Relaxed structures from a DFT study of Co on Ti's site at the prismatic ⟨a⟩ edge dislocation in Ti (P63/mmc)

They can include metastable forms and reference structures, such as a clean host or a free molecule. Learned potentials proposed many of the starting structures, and made any amorphous part.

The defect in the dipole's cell (CoTi647), relaxed in PBEsol with the first 418 atoms held:
648
Lattice="39.0903 0 0 1.3669 30.2865 0 0 0 9.1859" pbc="T T T"
Ti 23.411 1.481 0.001
Ti 35.373 1.464 0.001
Ti 38.375 1.549 0.001
Ti 20.424 1.571 0.001
Ti 2.349 1.72 0.001
Ti 17.387 1.731 0.001
Ti 5.351 1.794 0.001
Ti 8.366 1.8 0.001
Ti 11.387 1.804 0.001
Ti 14.396 1.802 0.001
Ti 24.913 3.932 0.001
Ti 27.893 3.876 0.001
Ti 30.874 3.868 0.001
Ti 33.861 3.909 0.001
Ti 21.937 4.013 0.001
Ti 36.849 3.979 0.001
Ti 0.764 4.079 0.001
Ti 18.945 4.115 0.001
Ti 3.854 4.269 0.001
Ti 6.862 4.295 0.001
Ti 9.87 4.295 0.001
Ti 12.877 4.305 0.001
Ti 15.878 4.289 0.001
Ti 26.432 6.398 0.001
Ti 29.382 6.362 0.001
Ti 32.337 6.375 0.001
Ti 35.302 6.436 0.001
Ti 23.477 6.478 0.001
Ti 38.282 6.525 0.001
Ti 2.228 6.642 0.002
Ti 20.506 6.574 0.001
Ti 17.483 6.685 0.001
Ti 5.391 6.898 0.001
Ti 8.375 6.884 0.002
Ti 11.351 6.891 0.001
Ti 14.333 6.92 0.001
Ti 27.943 8.894 0.002
Ti 30.827 8.877 0.002
Ti 33.71 8.913 0.002
Ti 25.071 8.961 0.001
Ti 36.578 9 0.001
Ti 22.211 9.059 0.001
Ti 39.423 9.109 0.001
Ti 19.377 9.171 0.001
Ti 3.113 9.296 0.001
Ti 16.602 9.344 0.001
Ti 5.839 9.607 0.001
Ti 8.523 9.632 0
Ti 11.192 9.638 0.001
Ti 13.875 9.627 0
Ti 23.729 11.575 0.001
Ti 37.869 11.627 0.001
Ti 20.923 11.703 0.001
Ti 1.561 11.802 0.001
Ti 18.141 11.864 0.001
Ti 4.327 12.024 0.001
Ti 15.372 12.058 0
Ti 7.117 12.158 0
Ti 9.85 12.176 0
Ti 12.583 12.172 0
Ti 19.621 14.385 0.001
Ti 2.85 14.49 0
Ti 16.836 14.532 0
Ti 5.649 14.619 0
Ti 14.035 14.642 0
Ti 8.451 14.713 0
Ti 11.234 14.721 0
Ti 18.288 17.035 0.001
Ti 4.19 17.102 0
Ti 15.478 17.134 0
Ti 7.008 17.199 0
Ti 12.66 17.216 0
Ti 9.834 17.254 0
Ti 16.933 19.626 0.001
Ti 5.546 19.679 0
Ti 8.393 19.742 0
Ti 14.098 19.705 0
Ti 11.25 19.751 0
Ti 4.048 22.139 0
Ti 18.423 22.095 0.001
Ti 6.919 22.209 0
Ti 9.806 22.24 0
Ti 12.693 22.23 0
Ti 15.567 22.177 0
Ti 17.145 24.63 0.001
Ti 5.343 24.656 0.001
Ti 8.299 24.703 0.001
Ti 11.252 24.716 0.001
Ti 14.201 24.69 0
Ti 3.774 27.076 0.001
Ti 6.763 27.138 0.001
Ti 15.732 27.129 0.001
Ti 18.709 27.059 0.001
Ti 9.754 27.17 0.001
Ti 12.748 27.167 0.001
Ti 2.236 29.48 0.001
Ti 20.234 29.476 0.001
Ti 5.241 29.573 0.001
Ti 8.236 29.614 0.001
Ti 11.249 29.623 0.001
Ti 14.257 29.614 0.001
Ti 17.243 29.571 0.001
Ti 21.884 0.766 2.297
Ti 36.899 0.769 2.298
Ti 0.867 0.935 2.298
Ti 18.854 0.921 2.297
Ti 3.864 1.004 2.298
Ti 6.856 1.041 2.298
Ti 9.875 1.048 2.298
Ti 12.889 1.037 2.298
Ti 15.872 0.995 2.297
Ti 26.385 3.129 2.298
Ti 29.379 3.104 2.298
Ti 32.376 3.125 2.298
Ti 23.403 3.187 2.298
Ti 35.368 3.178 2.298
Ti 20.412 3.292 2.297
Ti 38.373 3.281 2.298
Ti 2.346 3.454 2.298
Ti 5.339 3.489 2.298
Ti 8.357 3.471 2.298
Ti 11.383 3.473 2.298
Ti 14.395 3.491 2.297
Ti 17.376 3.454 2.297
Ti 24.949 5.619 2.298
Ti 27.9 5.572 2.298
Ti 30.854 5.567 2.298
Ti 33.814 5.604 2.298
Ti 22 5.694 2.297
Ti 36.776 5.669 2.298
Ti 0.678 5.772 2.298
Ti 19.022 5.796 2.297
Ti 3.771 5.925 2.298
Ti 6.843 5.861 2.298
Ti 9.865 5.852 2.298
Ti 12.887 5.869 2.298
Ti 15.95 5.94 2.297
Ti 29.377 8.042 2.298
Ti 23.627 8.146 2.298
Ti 26.494 8.072 2.298
Ti 32.266 8.056 2.298
Ti 35.148 8.111 2.298
Ti 20.787 8.239 2.297
Ti 38.002 8.199 2.298
Ti 1.756 8.311 2.298
Ti 7.156 8.42 2.299
Ti 9.861 8.409 2.297
Ti 12.566 8.43 2.298
Ti 17.958 8.35 2.297
Ti 4.507 8.522 2.297
Ti 15.214 8.545 2.297
Ti 25.107 10.613 2.298
Ti 22.278 10.708 2.297
Ti 36.501 10.655 2.298
Ti 19.467 10.822 2.297
Ti 39.325 10.765 2.298
Ti 3.027 10.933 2.298
Ti 8.491 11.031 2.296
Ti 11.216 11.036 2.297
Ti 16.682 10.976 2.297
Ti 5.783 11.106 2.297
Ti 13.925 11.126 2.296
Ti 20.94 13.322 2.297
Ti 1.539 13.408 2.297
Ti 18.159 13.468 2.297
Ti 4.312 13.583 2.297
Ti 15.382 13.616 2.296
Ti 7.101 13.678 2.296
Ti 9.845 13.676 2.296
Ti 12.59 13.691 2.296
Ti 19.62 15.993 2.297
Ti 2.842 16.089 2.297
Ti 16.836 16.133 2.297
Ti 5.642 16.208 2.297
Ti 14.029 16.231 2.296
Ti 8.444 16.283 2.297
Ti 11.225 16.29 2.296
Ti 4.16 18.729 2.297
Ti 18.306 18.656 2.297
Ti 6.988 18.82 2.297
Ti 12.653 18.835 2.297
Ti 15.484 18.76 2.297
Ti 9.82 18.866 2.297
Ti 5.482 21.335 2.297
Ti 16.987 21.277 2.297
Ti 8.358 21.395 2.297
Ti 11.242 21.402 2.297
Ti 14.12 21.357 2.297
Ti 3.851 23.811 2.297
Ti 15.668 23.847 2.297
Ti 18.626 23.76 2.297
Ti 6.816 23.886 2.297
Ti 9.772 23.919 2.297
Ti 12.721 23.905 2.297
Ti 20.179 26.227 2.297
Ti 2.291 26.268 2.297
Ti 5.279 26.346 2.297
Ti 17.201 26.312 2.297
Ti 8.265 26.399 2.297
Ti 11.247 26.414 2.297
Ti 14.226 26.38 2.297
Ti 21.695 28.668 2.297
Ti 39.85 28.698 2.297
Ti 3.764 28.789 2.297
Ti 6.75 28.849 2.297
Ti 15.731 28.833 2.297
Ti 18.706 28.764 2.297
Ti 9.744 28.885 2.297
Ti 12.745 28.879 2.297
Ti 23.411 1.481 4.594
Ti 35.373 1.464 4.594
Ti 38.375 1.549 4.594
Ti 20.424 1.571 4.594
Ti 2.349 1.72 4.594
Ti 17.387 1.73 4.594
Ti 5.351 1.794 4.594
Ti 8.366 1.8 4.594
Ti 11.387 1.803 4.594
Ti 14.396 1.802 4.594
Ti 24.913 3.932 4.594
Ti 27.893 3.875 4.594
Ti 30.874 3.868 4.594
Ti 33.861 3.909 4.594
Ti 21.937 4.013 4.594
Ti 36.849 3.979 4.594
Ti 0.764 4.079 4.594
Ti 18.945 4.115 4.594
Ti 3.854 4.269 4.594
Ti 6.862 4.295 4.594
Ti 9.87 4.295 4.594
Ti 12.877 4.305 4.594
Ti 15.878 4.289 4.594
Ti 26.432 6.398 4.594
Ti 29.382 6.362 4.594
Ti 32.337 6.375 4.594
Ti 35.302 6.436 4.594
Ti 23.477 6.478 4.594
Ti 38.282 6.525 4.594
Ti 2.228 6.642 4.595
Ti 20.506 6.574 4.594
Ti 17.483 6.685 4.594
Ti 5.39 6.898 4.594
Ti 8.375 6.884 4.595
Ti 11.351 6.89 4.594
Ti 14.332 6.92 4.594
Ti 27.943 8.894 4.594
Ti 30.827 8.877 4.595
Ti 33.71 8.913 4.595
Ti 25.071 8.961 4.594
Ti 36.578 9 4.594
Ti 22.211 9.059 4.594
Ti 39.423 9.109 4.594
Ti 19.377 9.171 4.594
Ti 3.113 9.296 4.594
Ti 16.602 9.344 4.594
Ti 5.839 9.607 4.594
Ti 8.523 9.632 4.593
Ti 11.192 9.638 4.594
Ti 13.875 9.628 4.593
Ti 23.729 11.575 4.594
Ti 37.869 11.626 4.594
Ti 20.923 11.703 4.594
Ti 1.561 11.802 4.594
Ti 18.142 11.864 4.594
Ti 4.327 12.024 4.593
Ti 15.372 12.058 4.593
Ti 7.117 12.158 4.593
Ti 9.85 12.176 4.593
Ti 12.583 12.172 4.593
Ti 19.621 14.385 4.594
Ti 2.85 14.49 4.593
Ti 16.836 14.532 4.593
Ti 5.649 14.619 4.593
Ti 14.035 14.642 4.593
Ti 8.451 14.714 4.593
Ti 11.234 14.721 4.593
Ti 18.288 17.035 4.594
Ti 4.19 17.102 4.593
Ti 15.478 17.134 4.593
Ti 7.008 17.199 4.593
Ti 12.66 17.216 4.593
Ti 9.834 17.254 4.593
Ti 16.933 19.626 4.593
Ti 5.546 19.679 4.593
Ti 8.393 19.742 4.593
Ti 14.098 19.705 4.593
Ti 11.25 19.751 4.593
Ti 4.048 22.139 4.593
Ti 18.423 22.095 4.593
Ti 6.919 22.209 4.593
Ti 9.806 22.24 4.593
Ti 12.693 22.23 4.593
Ti 15.567 22.177 4.593
Ti 17.145 24.63 4.593
Ti 5.343 24.656 4.594
Ti 8.299 24.703 4.593
Ti 11.252 24.716 4.593
Ti 14.201 24.69 4.593
Ti 3.774 27.076 4.594
Ti 6.763 27.138 4.594
Ti 15.732 27.129 4.594
Ti 18.709 27.059 4.594
Ti 9.754 27.17 4.594
Ti 12.748 27.167 4.594
Ti 2.236 29.48 4.594
Ti 20.234 29.476 4.594
Ti 5.241 29.573 4.594
Ti 8.236 29.614 4.594
Ti 11.249 29.623 4.594
Ti 14.257 29.615 4.594
Ti 17.243 29.571 4.594
Ti 21.884 0.766 6.89
Ti 36.899 0.769 6.89
Ti 0.867 0.935 6.891
Ti 18.854 0.92 6.89
Ti 3.864 1.004 6.89
Ti 6.856 1.041 6.891
Ti 9.875 1.048 6.891
Ti 12.889 1.037 6.89
Ti 15.872 0.995 6.89
Ti 26.385 3.129 6.891
Ti 29.379 3.104 6.891
Ti 32.376 3.125 6.891
Ti 23.403 3.187 6.89
Ti 35.368 3.178 6.891
Ti 20.412 3.292 6.89
Ti 38.373 3.281 6.891
Ti 2.346 3.454 6.891
Ti 5.339 3.489 6.891
Ti 8.357 3.471 6.891
Ti 11.383 3.473 6.891
Ti 14.395 3.491 6.89
Ti 17.376 3.454 6.89
Ti 24.949 5.619 6.891
Ti 27.901 5.572 6.891
Ti 30.854 5.567 6.891
Ti 33.814 5.604 6.891
Ti 22 5.694 6.89
Ti 36.776 5.669 6.891
Ti 0.678 5.773 6.891
Ti 19.022 5.796 6.89
Ti 3.771 5.925 6.891
Ti 6.843 5.861 6.89
Ti 9.865 5.852 6.891
Ti 12.887 5.869 6.891
Ti 15.95 5.94 6.89
Ti 29.377 8.042 6.891
Ti 23.627 8.146 6.891
Ti 26.494 8.072 6.891
Ti 32.266 8.056 6.891
Ti 35.148 8.111 6.891
Ti 20.787 8.239 6.89
Ti 38.002 8.199 6.891
Ti 1.756 8.311 6.891
Ti 7.156 8.42 6.893
Ti 9.861 8.409 6.89
Ti 12.566 8.43 6.89
Ti 17.958 8.35 6.89
Ti 4.507 8.522 6.89
Ti 15.214 8.545 6.89
Ti 25.107 10.613 6.891
Ti 22.278 10.708 6.89
Ti 36.501 10.655 6.891
Ti 19.467 10.822 6.89
Ti 39.325 10.765 6.891
Ti 3.027 10.933 6.891
Ti 8.491 11.031 6.889
Ti 11.216 11.037 6.89
Ti 16.682 10.977 6.89
Ti 5.783 11.106 6.89
Ti 13.925 11.126 6.889
Ti 20.94 13.322 6.89
Ti 1.539 13.408 6.89
Ti 18.159 13.468 6.89
Ti 4.312 13.583 6.89
Ti 15.382 13.616 6.889
Ti 7.101 13.678 6.889
Ti 9.845 13.676 6.89
Ti 12.59 13.691 6.889
Ti 19.62 15.993 6.89
Ti 2.842 16.089 6.89
Ti 16.835 16.133 6.89
Ti 5.642 16.209 6.89
Ti 14.029 16.231 6.89
Ti 8.444 16.283 6.89
Ti 11.226 16.29 6.89
Ti 4.16 18.729 6.89
Ti 18.306 18.656 6.89
Ti 6.988 18.82 6.89
Ti 12.653 18.835 6.89
Ti 15.484 18.76 6.89
Ti 9.82 18.866 6.89
Ti 5.482 21.335 6.89
Ti 16.987 21.277 6.89
Ti 8.358 21.395 6.89
Ti 11.242 21.402 6.89
Ti 14.12 21.357 6.89
Ti 3.851 23.811 6.89
Ti 15.668 23.847 6.89
Ti 18.626 23.76 6.89
Ti 6.816 23.886 6.89
Ti 9.772 23.919 6.89
Ti 12.721 23.905 6.89
Ti 20.179 26.227 6.89
Ti 2.291 26.268 6.89
Ti 5.279 26.346 6.89
Ti 17.201 26.312 6.89
Ti 8.265 26.399 6.89
Ti 11.247 26.414 6.89
Ti 14.226 26.38 6.89
Ti 21.695 28.668 6.89
Ti 39.85 28.698 6.89
Ti 3.764 28.789 6.89
Ti 6.75 28.849 6.89
Ti 15.731 28.832 6.89
Ti 18.706 28.764 6.89
Ti 9.744 28.885 6.89
Ti 12.745 28.879 6.89
Ti 26.393 1.416 0.005
Ti 32.382 1.407 0.005
Ti 29.384 11.417 0.001
Ti 32.227 11.427 0.001
Ti 26.553 11.482 0.004
Ti 35.056 11.51 0.004
Ti 30.79 13.959 0.006
Ti 25.19 14.106 0
Ti 36.385 14.147 0.001
Ti 22.4 14.231 0.005
Ti 39.162 14.312 0.005
Ti 26.639 16.625 0.03
Ti 34.917 16.654 0.031
Ti 28.077 19.11 0
Ti 22.565 19.408 0.014
Ti 19.758 19.525 0.003
Ti 38.981 19.468 0.013
Ti 2.71 19.584 0.003
Ti 24.105 21.889 0.012
Ti 37.428 21.93 0.012
Ti 23.081 24.446 0.026
Ti 29.257 24.372 0.037
Ti 32.274 24.375 0.041
Ti 20.095 24.546 0.001
Ti 38.473 24.473 0.025
Ti 2.381 24.577 0.001
Ti 24.728 26.796 0.001
Ti 27.728 26.752 0.023
Ti 33.796 26.754 0.022
Ti 36.806 26.803 0.001
Ti 29.245 29.214 0.005
Ti 32.269 29.212 0.006
Ti 23.262 29.324 0.005
Ti 38.271 29.318 0.005
Ti 26.844 21.719 0.133
Ti 34.68 21.736 0.124
Ti 30.769 19.359 0.218
Ti 24.876 0.677 2.298
Ti 27.886 0.652 2.298
Ti 30.881 0.653 2.298
Ti 33.895 0.68 2.298
Ti 27.948 10.549 2.298
Ti 30.805 10.536 2.298
Ti 33.661 10.571 2.298
Ti 29.37 13.037 2.298
Ti 32.215 13.048 2.298
Ti 26.551 13.115 2.298
Ti 35.032 13.146 2.298
Ti 23.743 13.201 2.297
Ti 37.84 13.25 2.297
Ti 30.782 15.545 2.297
Ti 27.998 15.597 2.297
Ti 33.567 15.618 2.298
Ti 25.179 15.708 2.297
Ti 36.387 15.751 2.298
Ti 22.4 15.85 2.297
Ti 39.158 15.927 2.297
Ti 29.371 18.052 2.297
Ti 32.178 18.064 2.297
Ti 23.91 18.344 2.297
Ti 26.654 18.267 2.298
Ti 34.895 18.303 2.297
Ti 37.635 18.409 2.297
Ti 21.11 18.512 2.297
Ti 1.346 18.595 2.297
Ti 28.455 20.669 2.297
Co 30.764 20.748 2.297
Ti 33.075 20.688 2.297
Ti 25.447 20.798 2.297
Ti 36.082 20.849 2.298
Ti 22.68 21.067 2.297
Ti 38.856 21.132 2.297
Ti 2.602 21.239 2.297
Ti 19.858 21.174 2.297
Ti 30.765 23.2 2.297
Ti 24.704 23.539 2.298
Ti 27.682 23.46 2.297
Ti 33.857 23.475 2.297
Ti 36.847 23.584 2.297
Ti 21.592 23.65 2.297
Ti 39.967 23.704 2.297
Ti 26.217 25.969 2.297
Ti 29.307 25.979 2.297
Ti 32.218 25.987 2.298
Ti 35.31 25.989 2.297
Ti 23.166 26.139 2.297
Ti 38.379 26.177 2.297
Ti 30.754 28.449 2.297
Ti 24.741 28.521 2.297
Ti 27.728 28.473 2.297
Ti 33.785 28.479 2.297
Ti 36.781 28.536 2.297
Ti 30.769 19.359 4.377
Ti 26.844 21.719 4.458
Ti 34.68 21.737 4.474
Ti 26.392 1.416 4.59
Ti 29.386 1.381 4.603
Ti 32.382 1.407 4.59
Ti 29.384 11.417 4.595
Ti 32.227 11.427 4.595
Ti 26.553 11.482 4.592
Ti 35.056 11.51 4.592
Ti 27.994 14.012 4.597
Ti 30.79 13.959 4.589
Ti 33.585 14.031 4.597
Ti 25.19 14.106 4.595
Ti 36.385 14.146 4.595
Ti 22.4 14.231 4.59
Ti 39.163 14.312 4.589
Ti 29.427 16.546 4.6
Ti 26.639 16.625 4.565
Ti 32.13 16.554 4.6
Ti 34.917 16.654 4.564
Ti 23.86 16.756 4.602
Ti 37.692 16.817 4.602
Ti 21.083 16.905 4.601
Ti 1.381 16.986 4.601
Ti 28.076 19.111 4.595
Ti 33.462 19.124 4.596
Ti 25.336 19.255 4.644
Ti 36.203 19.297 4.643
Ti 22.565 19.407 4.581
Ti 19.758 19.525 4.591
Ti 38.98 19.468 4.58
Ti 2.711 19.584 4.591
Ti 24.106 21.889 4.582
Ti 37.429 21.93 4.583
Ti 1.181 22.043 4.604
Ti 21.276 21.997 4.605
Ti 26.167 24.325 4.632
Ti 35.377 24.339 4.631
Ti 23.081 24.445 4.569
Ti 29.256 24.372 4.557
Ti 32.274 24.375 4.554
Ti 20.095 24.546 4.593
Ti 38.473 24.473 4.569
Ti 2.381 24.577 4.593
Ti 24.728 26.796 4.594
Ti 27.728 26.752 4.572
Ti 30.761 26.783 4.633
Ti 33.796 26.754 4.574
Ti 36.806 26.803 4.594
Ti 21.698 26.947 4.596
Ti 39.86 26.964 4.596
Ti 26.252 29.247 4.603
Ti 29.245 29.214 4.59
Ti 32.269 29.212 4.589
Ti 35.268 29.243 4.603
Ti 23.262 29.324 4.59
Ti 38.271 29.318 4.59
Ti 29.417 21.845 4.711
Ti 32.104 21.851 4.72
Ti 27.861 0.645 6.891
Ti 30.905 0.645 6.891
Ti 24.88 0.684 6.891
Ti 33.891 0.687 6.891
Ti 27.947 10.548 6.891
Ti 30.805 10.534 6.891
Ti 33.662 10.571 6.891
Ti 29.371 13.034 6.891
Ti 32.213 13.045 6.891
Ti 26.549 13.103 6.891
Ti 35.035 13.133 6.891
Ti 23.737 13.204 6.89
Ti 37.846 13.253 6.89
Ti 30.783 15.528 6.89
Ti 27.975 15.604 6.891
Ti 33.59 15.625 6.891
Ti 25.199 15.705 6.89
Ti 36.366 15.747 6.89
Ti 22.404 15.829 6.89
Ti 39.155 15.904 6.89
Ti 26.674 18.138 6.891
Ti 29.458 18.068 6.89
Ti 32.089 18.074 6.891
Ti 34.878 18.167 6.89
Ti 23.866 18.363 6.89
Ti 37.681 18.427 6.89
Ti 21.114 18.538 6.89
Ti 1.342 18.62 6.89
Ti 28.083 20.569 6.891
Ti 30.763 20.588 6.889
Ti 33.448 20.589 6.889
Ti 22.712 21.04 6.89
Ti 25.493 20.972 6.89
Ti 36.043 21.015 6.89
Ti 38.829 21.107 6.89
Ti 2.612 21.238 6.89
Ti 19.849 21.172 6.89
Ti 27.795 23.299 6.891
Ti 33.742 23.319 6.889
Ti 30.764 23.43 6.89
Ti 24.559 23.572 6.891
Ti 36.987 23.613 6.89
Ti 21.607 23.675 6.89
Ti 39.952 23.728 6.89
Ti 29.204 25.941 6.89
Ti 32.316 25.945 6.89
Ti 26.231 26 6.89
Ti 35.298 26.02 6.89
Ti 23.174 26.115 6.89
Ti 38.372 26.154 6.89
Ti 27.748 28.441 6.89
Ti 33.763 28.449 6.891
Ti 24.718 28.521 6.89
Ti 30.755 28.486 6.89
Ti 36.803 28.536 6.89
Ti 25.336 19.255 9.137
Ti 36.203 19.297 9.137
Ti 29.419 21.846 9.069
Ti 32.105 21.85 9.06
Ti 26.165 24.325 9.149
Ti 35.377 24.339 9.149
Ti 30.761 26.783 9.148
Ti 29.386 1.382 9.179
Ti 27.994 14.012 9.185
Ti 33.585 14.031 9.185
Ti 29.427 16.546 9.18
Ti 32.131 16.554 9.181
Ti 23.86 16.756 9.179
Ti 37.691 16.817 9.178
Ti 21.083 16.905 9.18
Ti 1.381 16.986 9.179
Ti 33.462 19.125 9.184
Ti 1.181 22.043 9.176
Ti 21.276 21.997 9.176
Ti 21.698 26.947 9.184
Ti 39.86 26.964 9.185
Ti 26.252 29.247 9.178
Ti 35.268 29.244 9.178
